Relaxed structures: Pm-3m BaSnO3(100) on Pm-3m BaZrO3(100)

1 cell of BaSnO3(100) on 1 of BaZrO3(100), with [001] along [010]; the film is strained by +1.7% and +1.7% in the plane and −0.8% along its normal. The learned potential PET-MAD placed the film on the substrate, for up to three pairs of terminations. DFT then relaxed up to 6 Å on each side of the interface, with the rest of the substrate held and the rest of the film rigid, and the same atoms of each slab alone.

The strained slab of Pm-3m BaSnO3(100) alone (5 Ba, 15 O and 5 Sn atoms), relaxed in r2SCAN+rVV10:
25
Lattice="4.1947 0 0 0 4.1947 0 0 0 32" pbc="T T F"
O 2.096 0.009 6.842
Sn 2.096 2.106 6.837
O 4.194 2.106 6.842
Ba 4.194 0.009 8.795
O 2.096 2.106 8.84
O 2.096 0.009 10.876
Sn 2.096 2.107 10.884
O 4.194 2.107 10.876
Ba 4.193 0.01 12.918
O 2.096 2.107 12.918
O 2.096 0.01 14.963
Sn 2.096 2.107 14.963
O 4.193 2.107 14.963
Ba 4.193 0.01 17.009
O 2.096 2.107 17.009
O 2.096 0.01 19.055
Sn 2.096 2.107 19.055
O 4.193 2.107 19.055
Ba 4.19 0.006 21.064
O 2.095 2.108 21.1
O 2.097 0.008 23.127
O 4.194 2.105 23.127
Sn 2.095 2.105 23.151
Ba 0 0.008 25.019
O 2.092 2.106 25.172

The interface (10 Ba, 30 O, 5 Sn and 5 Zr atoms), relaxed in r2SCAN+rVV10:
50
Lattice="4.1947 0 0 0 4.1947 0 0 0 53.76" pbc="T T F"
O 2.089 2.092 7.235
Ba 0.007 0.002 7.385
Zr 2.098 2.097 9.277
O 4.193 2.091 9.303
O 2.095 4.192 9.303
O 2.097 2.096 11.427
Ba 0 4.194 11.45
O 2.097 0 13.517
O 0 2.097 13.517
Zr 2.097 2.097 13.517
Ba 0 0 15.614
O 2.097 2.097 15.614
O 2.097 0 17.712
O 0 2.097 17.712
Zr 2.097 2.097 17.712
Ba 0 0 19.809
O 2.097 2.097 19.809
O 2.097 0 21.903
O 0 2.097 21.903
Zr 2.098 2.098 21.904
Ba 0.002 0.002 24.003
O 2.097 2.098 24.003
O 2.098 0.002 26.083
O 0 2.098 26.083
Zr 2.097 2.099 26.09
Ba 0 0.002 28.191
O 2.098 2.1 28.187
O 2.098 0.003 30.213
O 0 2.1 30.213
Sn 2.097 2.1 30.221
Ba 0 0.003 32.258
O 2.098 2.101 32.259
O 2.098 0.004 34.294
O 0 2.101 34.294
Sn 2.098 2.101 34.294
Ba 0 0.004 36.34
O 2.098 2.101 36.34
O 2.098 0.004 38.386
O 0 2.101 38.386
Sn 2.098 2.101 38.386
Ba 0 0.004 40.432
O 2.098 2.101 40.432
O 2.101 0.004 42.471
O 0.001 2.1 42.472
Sn 2.098 2.1 42.468
O 2.097 2.1 44.508
Ba 4.194 0 44.565
O 2.101 0.001 46.515
Sn 2.096 2.099 46.516
O 4.194 2.098 46.514

The strained slab of Pm-3m BaSnO3(100) alone (5 Ba, 15 O and 5 Sn atoms), relaxed in r2SCAN+rVV10:
25
Lattice="4.1947 0 0 0 4.1947 0 0 0 32" pbc="T T F"
O 2.098 2.105 6.834
Ba 0.001 0.007 6.994
O 2.098 0.008 8.885
O 0.001 2.105 8.885
Sn 2.098 2.105 8.851
Ba 0.001 0.008 10.936
O 2.099 2.106 10.91
O 2.099 0.009 12.948
O 0.002 2.106 12.948
Sn 2.099 2.106 12.948
Ba 0.002 0.009 14.994
O 2.099 2.106 14.994
O 2.099 0.009 17.04
O 0.002 2.106 17.04
Sn 2.099 2.106 17.04
Ba 0.002 0.009 19.086
O 2.099 2.106 19.086
O 2.102 0.009 21.125
O 0.002 2.105 21.126
Sn 2.099 2.105 21.122
Ba 0 0.005 23.219
O 2.099 2.105 23.162
O 2.102 0.006 25.169
O 0 2.103 25.168
Sn 2.097 2.104 25.17

The interface (10 Ba, 30 O, 5 Sn and 5 Zr atoms), relaxed in r2SCAN+rVV10:
50
Lattice="4.1947 0 0 0 4.1947 0 0 0 53.76" pbc="T T F"
O 2.089 2.092 7.074
Ba 0.007 0.002 7.224
Zr 2.098 2.097 9.115
O 4.193 2.091 9.141
O 2.095 4.192 9.141
O 2.097 2.096 11.266
Ba 0 4.194 11.288
O 2.097 0 13.355
O 0 2.097 13.355
Zr 2.097 2.097 13.355
Ba 0 0 15.453
O 2.097 2.097 15.453
O 2.097 0 17.55
O 0 2.097 17.55
Zr 2.097 2.097 17.55
Ba 0 0 19.647
O 2.097 2.097 19.647
O 2.097 0.001 21.707
Zr 2.097 2.093 21.738
O 0 2.098 21.771
O 2.097 2.116 23.844
Ba 0.001 4.17 23.853
O 2.097 0.023 25.641
Zr 2.097 2.044 25.911
O 0 2.149 26.207
O 2.097 2.197 28.091
Sn 0 2.244 28.331
O 0 0.13 28.519
Ba 2.097 0.138 30.321
O 4.194 2.227 30.348
O 0 0.133 32.403
Sn 0 2.231 32.387
O 2.097 2.231 32.363
Ba 2.097 0.134 34.421
O 4.194 2.231 34.421
O 4.194 0.134 36.467
O 2.097 2.231 36.467
Sn 4.194 2.231 36.467
Ba 2.097 0.134 38.513
O 4.194 2.231 38.513
O 4.194 0.134 40.559
O 2.097 2.231 40.559
Sn 4.194 2.231 40.559
Ba 2.094 0.13 42.568
O 4.193 2.232 42.603
O 0 0.132 44.631
O 2.097 2.229 44.631
Sn 4.193 2.229 44.654
Ba 2.098 0.132 46.523
O 4.19 2.229 46.676
